Relaxed point defects in Ba10Ge2O11 (R-3m)

Each is one defect in a periodic cell, named by the atoms that it adds and removes. Nearby atoms may have rearranged, and its site needn't be the most stable one. Unless it was free, the lattice is the bulk crystal's, which may come from another functional.

One Ba vacancy (Ba69Ge14O77), relaxed in r2SCAN+rVV10:
160
Lattice="9.8783 3.422 0 1.9757 10.2659 0 1.9757 1.1407 35.411" pbc="T T T"
O 1.976 3.422 0.053
O 5.925 3.421 0.054
O 9.878 3.424 0.053
O 3.951 6.843 0.053
O 7.903 6.844 0.052
O 5.927 10.266 0.052
O 9.88 10.265 0.053
Ba 1.976 1.141 1.515
Ba 3.95 4.563 1.515
Ba 7.901 4.562 1.514
Ba 1.976 7.987 1.514
Ba 5.927 7.984 1.513
Ba 9.879 7.984 1.515
Ba 7.904 11.405 1.514
O 3.952 2.281 3.189
O 1.975 5.703 3.189
O 5.927 5.704 3.188
O 9.878 5.703 3.189
O 3.951 9.126 3.188
O 7.903 9.125 3.189
O 9.879 12.547 3.188
Ba 5.927 3.422 4.649
Ba 3.951 6.844 4.649
Ba 7.903 6.844 4.65
Ba 5.927 10.265 4.65
Ba 9.878 10.266 4.65
Ba 1.976 3.422 4.65
Ba 11.854 13.688 4.651
O 1.976 1.14 6.326
O 3.951 4.562 6.323
O 7.904 4.563 6.325
O 1.975 7.985 6.325
O 5.925 7.984 6.324
O 9.879 7.983 6.324
O 7.904 11.408 6.324
Ba 3.953 2.281 7.784
Ba 1.975 5.702 7.784
Ba 5.926 5.705 7.784
Ba 9.878 5.703 7.787
Ba 3.951 9.125 7.787
Ba 7.903 9.125 7.785
Ba 9.878 12.547 7.787
O 1.979 3.425 9.463
O 5.922 3.423 9.463
O 3.952 6.839 9.463
O 7.904 6.844 9.456
O 5.927 10.265 9.456
O 9.878 10.267 9.456
O 11.854 13.688 9.465
Ba 1.982 1.142 10.919
Ba 3.951 4.563 10.92
Ba 7.899 4.567 10.919
Ba 5.928 7.985 10.925
Ba 9.877 7.985 10.925
Ba 7.903 11.405 10.925
Ba 11.852 11.401 10.919
O 3.948 2.272 12.6
O 1.97 5.711 12.599
O 5.936 5.705 12.599
O 9.876 5.718 12.588
O 3.965 9.12 12.588
O 7.903 9.125 12.61
O 9.867 12.538 12.588
Ba 11.854 13.688 14.032
Ba 1.975 3.429 14.067
Ba 5.921 3.418 14.066
Ba 3.958 6.841 14.066
Ba 7.912 6.845 14.084
Ba 5.924 10.257 14.084
Ba 9.873 10.273 14.083
O 1.949 1.145 15.462
O 7.912 4.537 15.462
O 3.952 4.562 15.496
O 5.929 7.961 15.512
O 9.898 7.998 15.512
O 7.882 11.417 15.512
O 11.871 11.428 15.462
Ge 1.962 1.141 17.22
Ge 7.91 4.55 17.22
Ge 11.861 11.419 17.22
Ge 3.951 4.563 17.255
Ge 5.93 7.966 17.273
Ge 9.893 7.996 17.273
Ge 7.885 11.413 17.273
Ge 7.927 6.815 18.144
Ge 5.89 10.26 18.144
Ge 9.892 10.301 18.144
Ge 1.989 3.402 18.167
Ge 5.938 3.443 18.167
Ge 3.927 6.843 18.167
Ge 11.854 13.688 18.151
O 2.021 3.351 19.911
O 5.966 3.497 19.911
O 7.972 6.741 19.886
O 3.867 6.84 19.911
O 5.804 10.257 19.886
O 9.933 10.378 19.886
O 11.854 13.688 19.893
Ba 5.972 7.929 21.295
Ba 9.904 8.052 21.295
Ba 7.831 11.395 21.295
Ba 3.951 4.563 21.391
Ba 1.901 1.105 21.494
Ba 7.971 4.516 21.494
Ba 11.86 11.489 21.494
O 9.875 5.963 22.702
O 4.178 8.999 22.702
O 9.656 12.415 22.702
O 3.905 2.29 22.827
O 5.943 5.659 22.827
O 7.903 9.125 22.816
O 11.885 9.161 22.827
Ba 7.942 6.801 24.446
Ba 5.87 10.253 24.447
Ba 9.896 10.322 24.447
Ba 1.95 3.359 24.479
Ba 5.995 3.431 24.479
Ba 3.91 6.898 24.479
O 3.951 4.563 25.967
O 5.917 8.026 25.998
O 9.848 7.955 25.998
O 7.944 11.395 25.998
O 2.192 1.269 26.169
O 7.683 4.685 26.169
O 11.857 11.155 26.169
Ba 9.864 5.617 27.437
Ba 3.883 9.181 27.437
Ba 9.96 12.579 27.437
Ba 7.903 9.125 27.544
Ba 4.025 2.302 27.586
Ba 5.873 5.757 27.586
Ba 11.835 9.051 27.586
O 11.854 13.688 29.13
O 5.963 3.441 29.236
O 11.852 6.803 29.236
O 3.917 6.866 29.236
O 7.919 6.864 29.177
O 5.936 10.242 29.177
O 9.853 10.27 29.177
Ba 1.981 1.134 30.637
Ba 7.906 4.571 30.637
Ba 11.845 11.406 30.637
Ba 3.951 4.563 30.701
Ba 5.908 8.006 30.656
Ba 9.87 7.958 30.656
Ba 7.93 11.413 30.656
O 3.947 2.282 32.326
O 5.928 5.699 32.326
O 9.881 5.704 32.33
O 3.95 9.123 32.33
O 7.903 9.125 32.336
O 11.857 9.129 32.326
O 9.876 12.549 32.33
Ba 5.933 3.421 33.793
Ba 7.897 6.843 33.788
Ba 11.85 6.839 33.793
Ba 3.949 6.85 33.793
Ba 5.929 10.272 33.788
Ba 9.882 10.261 33.788
Ba 11.854 13.688 33.784
